Relaxed crystal structures

FeIr (Pm-3m), relaxed in r2SCAN:
{"group": "Pm-3m", "cell": {"a": 2.99}, "sites": [["Fe", "1a", 0, 0, 0], ["Ir", "1b", 0.5, 0.5, 0.5]]}

FeGe (Immm), relaxed in r2SCAN:
{"group": "Immm", "cell": {"a": 4.988, "b": 8.604, "c": 8.091}, "sites": [["Fe", "8k", 0.25, 0.25, 0.25], ["Fe", "4j", 0.5, 0, 0.2392], ["Ge", "4i", 0, 0, 0.1606], ["Ge", "4g", 0, 0.3471, 0], ["Ge", "4h", 0, 0.3106, 0.5]]}

FeGe (P63/mmc), relaxed in r2SCAN:
{"group": "P6_3/mmc", "cell": {"a": 8.626, "c": 8.106}, "sites": [["Fe", "6g", 0.5, 0, 0], ["Fe", "12k", 0.1664, 0.3328, 0.007], ["Ge", "2a", 0, 0, 0], ["Ge", "4f", "1/3", "2/3", 0.0888], ["Ge", "12j", 0.3457, 0.3288, 0.25]]}

HfFe (Fd-3m), relaxed in r2SCAN:
{"group": "Fd-3m", "origin": 2, "cell": {"a": 11.66}, "sites": [["Hf", "48f", 0.3251, 0.125, 0.125], ["Fe", "32e", 0.2957, 0.2957, 0.2957], ["Fe", "16d", 0.5, 0.5, 0.5]]}
